Relaxed structures: Ir(111) on Sc2O3(110) (bixbyite structure)

The metal film is strained to fit the substrate, and the learned potential PET-MAD placed it. DFT then relaxed the substrate's upper half and the film's two nearest planes, with the rest of the film rigid.

The substrate's slab alone (96 O and 64 Sc atoms), relaxed in r2SCAN+rVV10:
160
Lattice="5.6656 8.0123 0 -11.3311 8.0123 0 0 0 32.1946" pbc="T T F"
O -3.72 6.732 5.508
O -5.975 9.213 5.5
O 2.523 9.213 5.5
O -6.553 14.744 5.508
Sc 1.056 5.086 5.617
O -8.065 7.026 5.58
O 0.433 7.026 5.58
Sc -1.777 13.098 5.617
O 2.112 3.327 5.669
O -0.721 11.339 5.669
O -0.839 4.728 5.83
Sc -1.653 6.725 5.796
Sc -7.3 10.675 5.793
Sc 1.199 10.674 5.793
O -3.671 12.741 5.83
Sc -4.486 14.737 5.796
O -10.475 8.684 5.874
O -1.977 8.684 5.874
Sc -4.054 8.734 5.96
Sc 4.444 8.734 5.96
O -3.653 3.979 7
Sc -6.903 7.855 7.01
Sc 1.595 7.855 7.01
O -6.486 11.991 7
Sc 1.361 2.012 7.245
O -6.36 5.746 7.156
O 2.139 5.746 7.156
Sc -1.472 10.024 7.245
O -0.69 2.316 7.304
Sc -4.261 5.977 7.326
O -3.523 10.328 7.304
Sc -7.094 13.989 7.326
O -7.857 9.677 7.42
O 0.641 9.677 7.42
Sc -1.625 4.112 7.621
Sc -4.458 12.124 7.621
O -2.196 6.198 7.683
O -4.843 7.965 7.674
O 3.655 7.965 7.674
O -5.028 14.211 7.683
O -7.677 7.304 8.915
O 0.821 7.304 8.915
O -10.514 8.743 8.933
O -2.015 8.743 8.933
Sc -7.31 11.159 8.887
Sc 1.189 11.159 8.887
O 1.894 3.238 8.996
O -0.939 11.25 8.996
Sc -1.202 1.279 9.107
Sc -6.884 5.287 9.134
Sc 1.614 5.287 9.134
Sc -4.035 9.291 9.107
O -0.41 4.862 9.195
O -3.243 12.874 9.195
O -2.437 3.002 9.269
O -4.722 5.174 9.267
O -5.269 11.015 9.269
O -7.555 13.187 9.267
Sc -9.705 6.878 9.362
Sc -1.206 6.878 9.362
O -4.995 8.108 10.507
O 3.503 8.108 10.507
Sc -9.721 9.876 10.559
Sc -1.223 9.876 10.559
O -7.57 10.054 10.587
O 0.928 10.054 10.587
Sc -1.422 4.009 10.836
O -2.42 5.863 10.77
Sc -7.082 8.01 10.808
Sc 1.416 8.01 10.808
Sc -4.255 12.021 10.836
O -5.253 13.876 10.77
O -0.412 2.149 10.91
O -3.245 10.161 10.91
O -6.601 5.97 11.083
O 1.897 5.97 11.083
Sc -4.452 6.153 11.085
Sc 4.046 6.153 11.085
O -9.168 7.912 11.157
O -0.669 7.912 11.157
Sc -1.623 1.147 12.319
Sc -4.455 9.16 12.319
O 1.894 2.821 12.402
O -0.41 4.99 12.41
O -0.939 10.833 12.402
O -3.242 13.002 12.41
O -2.429 3.139 12.473
O -5.262 11.152 12.473
Sc -1.621 6.715 12.57
Sc -7.292 10.733 12.59
Sc 1.206 10.733 12.59
Sc -4.453 14.727 12.57
O -4.739 4.774 12.662
O -3.655 7.283 12.732
O 4.844 7.283 12.732
O -6.488 8.734 12.72
O 2.011 8.734 12.72
O -7.571 12.787 12.662
Sc -6.884 4.873 12.848
Sc 1.614 4.873 12.848
O -0.678 1.776 14.045
O -9.3 7.996 13.977
O -0.802 7.995 13.977
O -3.51 9.788 14.045
Sc -1.214 3.849 14.051
Sc -4.047 11.862 14.051
Sc 1.414 2.002 14.259
Sc -4.259 6.008 14.293
Sc 4.239 6.008 14.293
O -6.333 6.34 14.259
O 2.166 6.34 14.259
Sc -1.419 10.014 14.259
O -2.172 5.66 14.366
O -5.005 13.672 14.366
Sc -7.302 8.164 14.513
Sc 1.196 8.164 14.513
O -7.841 10.243 14.574
O 0.657 10.243 14.574
O 0.822 4.009 14.651
O -2.011 12.021 14.651
Sc -1.652 7.105 15.805
Sc -4.485 15.118 15.805
O -2.044 3.248 15.867
O -4.857 4.715 15.919
O -3.761 7.242 15.9
O 4.737 7.241 15.9
O -4.877 11.261 15.867
O -7.69 12.728 15.919
Sc -1.217 1.267 16.063
Sc -6.862 5.294 16.142
Sc 1.636 5.294 16.142
O -10.402 9.21 16.133
O -1.903 9.21 16.133
Sc -4.05 9.279 16.063
O -8.081 7.011 16.218
O 0.417 7.011 16.218
O -6.116 8.893 16.156
O 2.382 8.893 16.156
Sc -6.947 10.852 16.459
Sc 1.552 10.852 16.459
O 0.706 4.085 17.477
Sc -4.012 5.781 17.463
O -1.918 5.99 17.459
O -2.127 12.097 17.477
Sc -6.845 13.793 17.463
O -4.751 14.003 17.459
Sc -1.465 3.984 17.646
Sc -7.094 7.986 17.609
Sc 1.405 7.986 17.609
Sc -4.298 11.996 17.646
Sc 1.151 2.216 17.805
O -5.894 6.429 17.837
O 2.604 6.429 17.837
O -8.177 9.72 17.816
O 0.322 9.72 17.816
Sc -1.681 10.229 17.805
O -0.845 1.958 17.983
O -3.678 9.97 17.983
O -3.442 3.921 18.063
O -6.275 11.934 18.063

The strained film alone (80 Ir atoms), relaxed in r2SCAN+rVV10:
80
Lattice="5.6656 8.0123 0 -11.3311 8.0123 0 0 0 32.1946" pbc="T T F"
Ir 0.166 2.247 20.394
Ir -2.1 3.85 20.394
Ir 0.45 5.051 20.394
Ir -4.366 5.452 20.394
Ir 2.999 6.253 20.394
Ir -1.817 6.654 20.394
Ir -6.632 7.054 20.394
Ir 0.733 7.856 20.394
Ir -4.083 8.256 20.394
Ir -8.898 8.657 20.394
Ir 3.283 9.057 20.394
Ir -1.533 9.458 20.394
Ir -6.349 9.859 20.394
Ir 1.016 10.66 20.394
Ir -3.8 11.061 20.394
Ir -8.615 11.461 20.394
Ir -1.25 12.262 20.394
Ir -6.066 12.663 20.394
Ir -3.516 13.865 20.394
Ir -5.782 15.467 20.394
Ir -0.771 0.921 22.523
Ir -3.037 2.523 22.523
Ir -0.488 3.725 22.523
Ir -5.304 4.126 22.523
Ir 2.062 4.927 22.523
Ir -2.754 5.328 22.523
Ir -7.57 5.728 22.523
Ir -0.205 6.529 22.523
Ir -5.02 6.93 22.523
Ir -9.836 7.331 22.523
Ir 2.345 7.731 22.523
Ir -2.471 8.132 22.523
Ir -7.287 8.532 22.523
Ir 0.079 9.334 22.523
Ir -4.737 9.734 22.523
Ir -9.553 10.135 22.523
Ir -2.188 10.936 22.523
Ir -7.003 11.337 22.523
Ir -4.454 12.539 22.523
Ir -6.72 14.141 22.523
Ir -1.428 2.396 24.653
Ir 1.122 3.598 24.653
Ir -3.694 3.999 24.653
Ir -1.144 5.2 24.653
Ir -5.96 5.601 24.653
Ir 1.405 6.402 24.653
Ir -3.41 6.803 24.653
Ir -8.226 7.204 24.653
Ir 3.955 7.604 24.653
Ir -0.861 8.005 24.653
Ir -5.677 8.405 24.653
Ir -10.492 8.806 24.653
Ir 1.689 9.207 24.653
Ir -3.127 9.607 24.653
Ir -7.943 10.008 24.653
Ir -0.578 10.809 24.653
Ir -5.393 11.21 24.653
Ir -2.844 12.412 24.653
Ir -7.66 12.812 24.653
Ir -5.11 14.014 24.653
Ir 0.178 2.263 26.867
Ir -2.089 3.865 26.867
Ir 0.461 5.067 26.867
Ir -4.355 5.468 26.867
Ir 3.01 6.269 26.867
Ir -1.805 6.669 26.867
Ir -6.621 7.07 26.867
Ir 0.744 7.871 26.867
Ir -4.072 8.272 26.867
Ir -8.887 8.672 26.867
Ir 3.294 9.073 26.867
Ir -1.522 9.474 26.867
Ir -6.338 9.874 26.867
Ir 1.028 10.675 26.867
Ir -3.788 11.076 26.867
Ir -8.604 11.477 26.867
Ir -1.239 12.278 26.867
Ir -6.055 12.679 26.867
Ir -3.505 13.88 26.867
Ir -5.771 15.483 26.867
